Relaxed crystal structures

Mg2BeO3 (P-62m), relaxed in r2SCAN:
{"group": "P-62m", "cell": {"a": 4.817, "c": 2.739}, "sites": [["Mg", "2c", "1/3", "2/3", 0], ["Be", "1b", 0, 0, 0.5], ["O", "3g", 0.3253, 0, 0.5]]}

Mg2BeO3 (Cmc21), relaxed in r2SCAN:
{"group": "Cmc2_1", "cell": {"a": 2.886, "b": 16.49, "c": 4.435}, "sites": [["Be", "4a", 0, 0.0467, 0], ["O", "4a", 0, 0.0382, 0.3514], ["O", "4a", 0, 0.6115, 0.9208], ["Mg", "4a", 0, 0.6144, 0.4481], ["Mg", "4a", 0, 0.2058, 0.9343], ["O", "4a", 0, 0.2068, 0.4347]]}

Mg2BeO3 (Pmn21), relaxed in r2SCAN:
{"group": "Pmn2_1", "cell": {"a": 2.892, "b": 49.529, "c": 4.288}, "sites": [["Be", "2a", 0, 0.0076, -0.0022], ["O", "2a", 0, 0.0072, 0.3794], ["Be", "2a", 0, 0.0387, 0.4982], ["O", "2a", 0, 0.039, 0.8794], ["Be", "2a", 0, 0.9462, 0.4971], ["O", "2a", 0, 0.9463, 0.8793], ["Be", "2a", 0, 0.9149, 0], ["O", "2a", 0, 0.9151, 0.379], ["Be", "2a", 0, 0.1002, -0.0043], ["O", "2a", 0, 0.1008, 0.378], ["Be", "2a", 0, 0.1313, 0.511], ["O", "2a", 0, 0.13, 0.8735], ["O", "2a", 0, 0.8469, 0.9308], ["Mg", "2a", 0, 0.845, 0.4519], ["Mg", "2a", 0, 0.1852, 0.4417], ["O", "2a", 0, 0.1858, 0.9416], ["Mg", "2a", 0, 0.7847, 0.4416], ["O", "2a", 0, 0.7851, 0.9417], ["Mg", "2a", 0, 0.2451, 0.4417], ["O", "2a", 0, 0.2453, 0.9416], ["Mg", "2a", 0, 0.7248, 0.4417], ["O", "2a", 0, 0.7249, 0.9416], ["Mg", "2a", 0, 0.3051, 0.4417], ["O", "2a", 0, 0.3052, 0.9416], ["Mg", "2a", 0, 0.6649, 0.4417], ["O", "2a", 0, 0.6649, 0.9416], ["Mg", "2a", 0, 0.3651, 0.4417], ["O", "2a", 0, 0.3651, 0.9417], ["Mg", "2a", 0, 0.6049, 0.4417], ["O", "2a", 0, 0.6049, 0.9417], ["Mg", "2a", 0, 0.425, 0.4417], ["O", "2a", 0, 0.4251, 0.9417], ["Mg", "2a", 0, 0.545, 0.4418], ["O", "2a", 0, 0.545, 0.9417], ["Mg", "2a", 0, 0.485, 0.4418], ["O", "2a", 0, 0.485, 0.9417]]}

Mg2BeO3 (Cmc21), relaxed in r2SCAN:
{"group": "Cmc2_1", "cell": {"a": 2.838, "b": 33.755, "c": 4.235}, "sites": [["Be", "4a", 0, 0.0219, 0], ["O", "4a", 0, 0.0227, 0.3779], ["Be", "4a", 0, 0.5499, 0.4949], ["O", "4a", 0, 0.5486, 0.8826], ["O", "4a", 0, 0.0952, 0.4374], ["Mg", "4a", 0, 0.0962, 0.9382], ["Mg", "4a", 0, 0.6388, 0.4376], ["O", "4a", 0, 0.6392, 0.938], ["Mg", "4a", 0, 0.1838, 0.9378], ["O", "4a", 0, 0.1836, 0.4378], ["Mg", "4a", 0, 0.7278, 0.4378], ["O", "4a", 0, 0.7279, 0.9378]]}

Mg2BeO3 (Cmc21), relaxed in r2SCAN:
{"group": "Cmc2_1", "cell": {"a": 2.927, "b": 33.483, "c": 4.269}, "sites": [["Be", "4a", 0, 0.0208, 0], ["O", "4a", 0, 0.0258, 0.3792], ["Be", "4a", 0, 0.5473, 0.4992], ["O", "4a", 0, 0.5415, 0.8795], ["O", "4a", 0, 0.5964, 0.4412], ["Mg", "4a", 0, 0.5981, 0.9577], ["Mg", "4a", 0, 0.1378, 0.45], ["O", "4a", 0, 0.1392, 0.9473], ["Mg", "4a", 0, 0.6841, 0.9483], ["O", "4a", 0, 0.6835, 0.4481], ["Mg", "4a", 0, 0.2275, 0.4482], ["O", "4a", 0, 0.2279, 0.9482]]}

Mg2BeO3 (Pnma), relaxed in r2SCAN:
{"group": "Pnma", "cell": {"a": 8.416, "b": 2.89, "c": 8.662}, "sites": [["Mg", "4c", 0.1483, 0.25, 0.4722], ["Mg", "4c", 0.5231, 0.25, 0.6567], ["Be", "4c", 0.2463, 0.25, 0.2004], ["O", "4c", 0.1141, 0.25, 0.0771], ["O", "4c", 0.423, 0.25, 0.13], ["O", "4c", 0.2717, 0.25, 0.8111]]}

Mg2BeO3 (P61), relaxed in r2SCAN:
{"group": "P6_1", "cell": {"a": 5.432, "c": 13.662}, "sites": [["Be", "6a", 0.3251, 0.0112, 0.03], ["Mg", "6a", 1.0276, 0.347, 0.0037], ["Mg", "6a", 0.6645, 0.642, 0.0306], ["O", "6a", 0.6301, -0.0138, 0.0109], ["O", "6a", 0.3567, 0.2949, -0.0191], ["O", "6a", 0.0395, 0.7189, 0.9879]]}

Mg2BeO3 (Pm), relaxed in r2SCAN:
{"group": "Pm", "cell": {"a": 4.278, "b": 2.897, "c": 53.776, "beta": 92.26}, "sites": [["Be", "1b", 0.9505, 0.5, 0.8791], ["O", "1b", 0.3143, 0.5, 0.8803], ["Be", "1b", 0.4496, 0.5, 0.9078], ["O", "1b", 0.832, 0.5, 0.9072], ["Be", "1a", 0.9609, 0, 0.9217], ["O", "1a", 0.3403, 0, 0.9218], ["Be", "1a", 0.4722, 0, 0.9505], ["O", "1a", 0.8549, 0, 0.9507], ["Be", "1b", 0.9803, 0.5, 0.9645], ["O", "1b", 0.3616, 0.5, 0.9641], ["Be", "1b", 0.4939, 0.5, 0.993], ["O", "1b", 0.8763, 0.5, 0.9936], ["Be", "1a", 0.0012, 0, 0.0072], ["O", "1a", 0.3827, 0, 0.0065], ["Be", "1a", 0.515, 0, 0.0355], ["O", "1a", 0.8974, 0, 0.0363], ["Be", "1b", 0.0223, 0.5, 0.0499], ["O", "1b", 0.4038, 0.5, 0.049], ["Be", "1b", 0.536, 0.5, 0.0779], ["O", "1b", 0.9186, 0.5, 0.079], ["Be", "1a", 0.0439, 0, 0.0927], ["O", "1a", 0.4248, 0, 0.0912], ["Be", "1a", 0.5588, 0, 0.1199], ["O", "1a", 0.9392, 0, 0.122], ["Be", "1b", 0.0659, 0.5, 0.1359], ["O", "1b", 0.4447, 0.5, 0.1328], ["Mg", "1b", 0.539, 0.5, 0.168], ["O", "1b", 0.0204, 0.5, 0.1666], ["Mg", "1a", 0.0431, 0, 0.1927], ["O", "1a", 0.5403, 0, 0.1936], ["Mg", "1b", 0.5554, 0.5, 0.2215], ["O", "1b", 0.055, 0.5, 0.2211], ["Mg", "1a", 0.0687, 0, 0.2487], ["O", "1a", 0.5687, 0, 0.2488], ["Mg", "1b", 0.5825, 0.5, 0.2765], ["O", "1b", 0.0824, 0.5, 0.2764], ["Mg", "1a", 0.0962, 0, 0.3041], ["O", "1a", 0.5961, 0, 0.3041], ["Mg", "1b", 0.6099, 0.5, 0.3318], ["O", "1b", 0.1098, 0.5, 0.3317], ["Mg", "1a", 0.1236, 0, 0.3594], ["O", "1a", 0.6235, 0, 0.3594], ["Mg", "1b", 0.6373, 0.5, 0.3871], ["O", "1b", 0.1372, 0.5, 0.387], ["Mg", "1a", 0.1509, 0, 0.4147], ["O", "1a", 0.6509, 0, 0.4147], ["Mg", "1b", 0.6646, 0.5, 0.4424], ["O", "1b", 0.1646, 0.5, 0.4423], ["Mg", "1a", 0.1783, 0, 0.47], ["O", "1a", 0.6783, 0, 0.47], ["Mg", "1b", 0.692, 0.5, 0.4976], ["O", "1b", 0.192, 0.5, 0.4976], ["Mg", "1a", 0.2057, 0, 0.5253], ["O", "1a", 0.7056, 0, 0.5253], ["Mg", "1b", 0.7194, 0.5, 0.5529], ["O", "1b", 0.2193, 0.5, 0.5529], ["Mg", "1a", 0.2331, 0, 0.5806], ["O", "1a", 0.733, 0, 0.5806], ["Mg", "1b", 0.7468, 0.5, 0.6082], ["O", "1b", 0.2467, 0.5, 0.6082], ["Mg", "1a", 0.2605, 0, 0.6359], ["O", "1a", 0.7604, 0, 0.6359], ["Mg", "1b", 0.7742, 0.5, 0.6635], ["O", "1b", 0.2741, 0.5, 0.6635], ["Mg", "1a", 0.2879, 0, 0.6912], ["O", "1a", 0.7878, 0, 0.6912], ["Mg", "1b", 0.8016, 0.5, 0.7188], ["O", "1b", 0.3015, 0.5, 0.7188], ["Mg", "1a", 0.3153, 0, 0.7464], ["O", "1a", 0.8152, 0, 0.7465], ["Mg", "1b", 0.829, 0.5, 0.7741], ["O", "1b", 0.3289, 0.5, 0.774], ["Mg", "1a", 0.3426, 0, 0.8017], ["O", "1a", 0.8428, 0, 0.802], ["Mg", "1b", 0.8564, 0.5, 0.8294], ["O", "1b", 0.3561, 0.5, 0.8288], ["Mg", "1a", 0.3801, 0, 0.8573], ["O", "1a", 0.8606, 0, 0.859]]}

Mg2BeO3 (C2/c), relaxed in r2SCAN:
{"group": "C2/c", "cell": {"a": 9.557, "b": 5.479, "c": 5.543, "beta": 125.88}, "sites": [["Mg", "8f", 0.1712, 0.41, 0.7444], ["Be", "4e", 0, 0.0812, 0.25], ["O", "4e", 0, 0.377, 0.25], ["O", "8f", 0.1579, 0.9413, 0.3001]]}

MgO (P63mc), relaxed in r2SCAN:
{"group": "P6_3mc", "cell": {"a": 3.289, "c": 5.033}, "sites": [["Mg", "2b", "1/3", "2/3", 0], ["O", "2b", "1/3", "2/3", 0.3948]]}

Mg2BeO3 (Pmn21), relaxed in r2SCAN:
{"group": "Pmn2_1", "cell": {"a": 2.892, "b": 33.051, "c": 4.297}, "sites": [["Mg", "2a", 0, 0.0225, 0], ["Mg", "2a", 0, 0.1123, 0], ["Mg", "2a", 0, 0.2021, -0.0001], ["Mg", "2a", 0, 0.2919, 0], ["Mg", "2a", 0, 0.6629, 0.0106], ["Mg", "2a", 0, 0.7531, 0], ["Mg", "2a", 0, 0.8429, 0], ["Mg", "2a", 0, 0.9327, 0], ["Be", "2a", 0, 0.3725, 0.0693], ["Be", "2a", 0, 0.4193, 0.5538], ["Be", "2a", 0, 0.5112, 0.0556], ["Be", "2a", 0, 0.5583, 0.558], ["O", "2a", 0, 0.0224, 0.5], ["O", "2a", 0, 0.1122, 0.5], ["O", "2a", 0, 0.2019, 0.5], ["O", "2a", 0, 0.291, 0.5001], ["O", "2a", 0, 0.3746, 0.4312], ["O", "2a", 0, 0.4182, 0.9357], ["O", "2a", 0, 0.5114, 0.437], ["O", "2a", 0, 0.5578, 0.9367], ["O", "2a", 0, 0.66, 0.489], ["O", "2a", 0, 0.7527, 0.5001], ["O", "2a", 0, 0.8428, 0.5], ["O", "2a", 0, 0.9326, 0.5]]}
